Relaxed surfaces of MgCrC (Pbcm)

Miller indices refer to the conventional cell with roughly a = 4.8 Å, b = 5.4 Å, c = 5.3 Å. A slab's termination, or an adsorbate's site, needn't be the most stable one. Unless it was free, the lattice is the bulk crystal's, which may come from another functional.

A (100) slab (32 C, 32 Cr and 32 Mg atoms, net moment 5.3 μB), relaxed in r2SCAN with the first 52 atoms held:
96
Lattice="5.46 0 0 0 10.8473 0 0 0 33.4143" pbc="T T F"
Mg 1.365 0.603 11.934
Mg 4.095 2.109 11.934
Mg 1.365 6.026 11.934
Mg 4.095 7.533 11.934
Mg 1.365 3.315 12.678
Mg 4.095 4.821 12.678
Mg 1.365 8.738 12.678
Mg 4.095 10.245 12.678
C 4.095 2.874 14.267
C 1.365 5.261 14.267
C 4.095 8.298 14.267
C 1.365 10.685 14.267
Cr 0 1.356 14.37
Cr 2.73 1.356 14.37
Cr 0 6.78 14.37
Cr 2.73 6.78 14.37
Cr 0 4.068 15.015
Cr 2.73 4.068 15.015
Cr 0 9.491 15.015
Cr 2.73 9.491 15.015
C 4.095 0.162 15.118
C 1.365 2.55 15.118
C 4.095 5.586 15.118
C 1.365 7.973 15.118
Mg 1.365 0.603 16.707
Mg 4.095 2.109 16.707
Mg 1.365 6.026 16.707
Mg 4.095 7.533 16.707
Mg 1.365 3.315 17.452
Mg 4.095 4.821 17.452
Mg 1.365 8.738 17.452
Mg 4.095 10.245 17.452
C 4.095 2.874 19.041
C 1.365 5.261 19.041
C 4.095 8.298 19.041
C 1.365 10.685 19.041
Cr 0 1.356 19.144
Cr 2.73 1.356 19.144
Cr 0 6.78 19.144
Cr 2.73 6.78 19.144
Cr 0 4.068 19.789
Cr 2.73 4.068 19.789
Cr 0 9.491 19.789
Cr 2.73 9.491 19.789
C 4.095 0.162 19.892
C 1.365 2.55 19.892
C 4.095 5.586 19.892
C 1.365 7.973 19.892
Mg 1.365 0.603 21.481
Mg 4.095 2.109 21.481
Mg 1.365 6.026 21.481
Mg 4.095 7.533 21.481
Mg 1.365 0.494 7.215
Mg 4.095 2.218 7.215
Mg 1.365 3.511 7.841
Mg 4.095 5.08 7.838
Mg 1.365 8.479 7.838
Mg 4.095 10.048 7.841
C 4.095 2.852 9.52
C 1.365 5.268 9.519
C 4.095 8.291 9.519
C 1.365 10.707 9.52
Cr 0 1.356 9.613
Cr 2.73 1.356 9.613
Cr 0 6.78 9.633
Cr 2.73 6.78 9.633
Cr 0 4.064 10.222
Cr 2.73 4.064 10.222
Cr 0 9.495 10.222
Cr 2.73 9.495 10.222
C 4.095 5.56 10.335
C 1.365 7.999 10.335
C 4.095 0.163 10.375
C 1.365 2.549 10.375
Mg 1.365 3.304 22.203
Mg 4.095 4.82 22.193
Mg 1.365 8.739 22.193
Mg 4.095 10.255 22.203
C 4.095 2.831 23.792
C 1.365 5.271 23.754
C 4.095 8.288 23.754
C 1.365 10.728 23.792
Cr 0 6.78 23.906
Cr 2.73 6.78 23.906
Cr 0 1.356 23.972
Cr 2.73 1.356 23.972
Cr 0 4.064 24.508
Cr 2.73 4.064 24.508
Cr 0 9.495 24.508
Cr 2.73 9.495 24.508
C 4.095 0.136 24.592
C 1.365 2.576 24.592
C 4.095 5.567 24.633
C 1.365 7.992 24.633
Mg 1.365 6.058 26.148
Mg 4.095 7.501 26.148

A (100) slab (16 C, 16 Cr and 16 Mg atoms, net moment 3.4 μB), relaxed in r2SCAN with the first 24 atoms held:
48
Lattice="5.4236 0 0 0 5.46 0 0 0 31.8251" pbc="T T F"
C 0.162 1.365 11.934
C 2.55 4.095 11.934
Cr 4.068 0 12.036
Cr 4.068 2.73 12.036
Cr 1.356 0 12.681
Cr 1.356 2.73 12.681
C 2.874 1.365 12.784
C 5.261 4.095 12.784
Mg 4.821 1.365 14.373
Mg 3.315 4.095 14.373
Mg 2.109 1.365 15.118
Mg 0.603 4.095 15.118
C 0.162 1.365 16.707
C 2.55 4.095 16.707
Cr 4.068 0 16.81
Cr 4.068 2.73 16.81
Cr 1.356 0 17.455
Cr 1.356 2.73 17.455
C 2.874 1.365 17.558
C 5.261 4.095 17.558
Mg 4.821 1.365 19.147
Mg 3.315 4.095 19.147
Mg 2.109 1.365 19.892
Mg 0.603 4.095 19.892
C 0.126 1.365 7.252
C 2.586 4.095 7.252
Cr 4.068 0 7.372
Cr 4.068 2.73 7.372
Cr 1.356 0 7.862
Cr 1.356 2.73 7.862
C 2.815 1.365 8.037
C 5.32 4.095 8.037
Mg 4.854 1.365 9.643
Mg 3.282 4.095 9.643
Mg 2.128 1.365 10.327
Mg 0.584 4.095 10.327
C 0.155 1.365 21.456
C 2.557 4.095 21.456
Cr 4.068 0 21.585
Cr 4.068 2.73 21.585
Cr 1.356 0 22.22
Cr 1.356 2.73 22.22
C 2.87 1.365 22.355
C 5.265 4.095 22.355
Mg 4.831 1.365 23.919
Mg 3.305 4.095 23.919
Mg 2.136 1.365 24.715
Mg 0.576 4.095 24.715

A (100) slab (48 C, 48 Cr and 48 Mg atoms, net moment 10.9 μB), relaxed in r2SCAN:
144
Lattice="5.46 0 0 0 16.2709 0 0 0 34.1589" pbc="T T F"
Mg 1.365 0.513 7.211
Mg 4.095 2.198 7.211
Mg 1.365 3.509 7.855
Mg 4.095 5.003 7.919
Mg 1.365 13.98 7.919
Mg 4.095 15.474 7.855
C 4.095 2.856 9.539
C 1.365 5.282 9.505
C 4.095 13.701 9.505
C 1.365 16.127 9.539
Cr 0 1.356 9.613
Cr 2.73 1.356 9.613
C 4.095 8.265 9.577
C 1.365 10.717 9.577
Cr 0.001 6.786 9.668
Cr 2.729 6.786 9.668
Cr 2.731 12.196 9.668
Cr 5.459 12.196 9.668
Cr 0.001 4.061 10.237
Cr 2.729 4.061 10.237
Cr 0 9.491 10.186
Cr 2.73 9.491 10.186
Cr 2.731 14.921 10.237
Cr 5.459 14.921 10.237
C 4.095 0.153 10.379
C 1.365 2.558 10.379
C 4.095 5.562 10.388
C 1.365 8.02 10.366
C 4.095 10.963 10.366
C 1.365 13.421 10.388
Mg 1.365 0.605 11.945
Mg 4.095 2.107 11.945
Mg 1.365 6.006 11.973
Mg 4.095 7.547 11.968
Mg 1.365 11.435 11.968
Mg 4.095 12.976 11.973
Mg 1.365 8.726 12.65
Mg 4.095 10.257 12.65
Mg 1.365 3.304 12.681
Mg 4.095 4.829 12.677
Mg 1.365 14.154 12.677
Mg 4.095 15.679 12.681
C 4.095 2.873 14.266
C 1.365 5.263 14.274
C 4.095 8.294 14.264
C 1.365 10.688 14.264
C 4.095 13.72 14.274
C 1.365 16.109 14.266
Cr 0 1.356 14.376
Cr 2.73 1.356 14.376
Cr 0 6.779 14.377
Cr 2.73 6.779 14.377
Cr 0 12.204 14.377
Cr 2.73 12.204 14.377
Cr 0 4.066 15.017
Cr 2.73 4.066 15.017
Cr 0 9.491 15.005
Cr 2.73 9.491 15.005
Cr 0 14.917 15.017
Cr 2.73 14.917 15.017
C 4.095 0.163 15.12
C 1.365 2.549 15.12
C 4.095 5.583 15.119
C 1.365 7.978 15.11
C 4.095 11.005 15.11
C 1.365 13.4 15.119
Mg 1.365 0.603 16.713
Mg 4.095 2.109 16.713
Mg 1.365 6.025 16.707
Mg 4.095 7.534 16.703
Mg 1.365 11.448 16.703
Mg 4.095 12.958 16.707
Mg 1.365 8.738 17.446
Mg 4.095 10.245 17.446
Mg 1.365 3.313 17.456
Mg 4.095 4.822 17.452
Mg 1.365 14.161 17.452
Mg 4.095 15.67 17.456
C 4.095 2.87 19.049
C 1.365 5.264 19.04
C 4.095 8.299 19.039
C 1.365 10.684 19.039
C 4.095 13.718 19.04
C 1.365 16.113 19.049
Cr 0 6.781 19.142
Cr 2.73 6.781 19.142
Cr 0 12.201 19.142
Cr 2.73 12.201 19.142
Cr 0 1.356 19.154
Cr 2.73 1.356 19.154
Cr 0 4.068 19.782
Cr 2.73 4.068 19.782
Cr 0 9.491 19.783
Cr 2.73 9.491 19.783
Cr 0 14.915 19.782
Cr 2.73 14.915 19.782
C 4.095 0.159 19.895
C 1.365 2.553 19.895
C 4.095 5.585 19.885
C 1.365 7.974 19.892
C 4.095 11.009 19.892
C 1.365 13.398 19.885
Mg 1.365 0.591 21.509
Mg 4.095 2.121 21.509
Mg 1.365 6.019 21.482
Mg 4.095 7.544 21.478
Mg 1.365 11.439 21.478
Mg 4.095 12.964 21.482
Mg 1.365 3.3 22.191
Mg 4.095 4.841 22.186
Mg 1.365 8.74 22.213
Mg 4.095 10.243 22.213
Mg 1.365 14.142 22.186
Mg 4.095 15.683 22.191
C 4.095 2.827 23.793
C 1.365 5.286 23.771
C 4.095 8.289 23.78
C 1.365 10.694 23.78
C 4.095 13.697 23.771
C 1.365 16.156 23.793
Cr 2.731 6.786 23.921
Cr 5.459 6.786 23.921
Cr 0.001 12.197 23.921
Cr 2.729 12.197 23.921
Cr 0 1.356 23.973
Cr 2.73 1.356 23.973
Cr 2.731 4.061 24.491
Cr 5.459 4.061 24.491
Cr 0 9.491 24.546
Cr 2.73 9.491 24.546
Cr 0.001 14.922 24.491
Cr 2.729 14.922 24.491
C 4.095 0.13 24.582
C 1.365 2.582 24.582
C 1.365 7.992 24.62
C 4.095 10.991 24.62
C 4.095 5.565 24.654
C 1.365 13.417 24.654
Mg 1.365 5.845 26.24
Mg 4.095 13.138 26.24
Mg 4.095 7.338 26.304
Mg 1.365 11.644 26.304
Mg 1.365 8.649 26.948
Mg 4.095 10.334 26.948
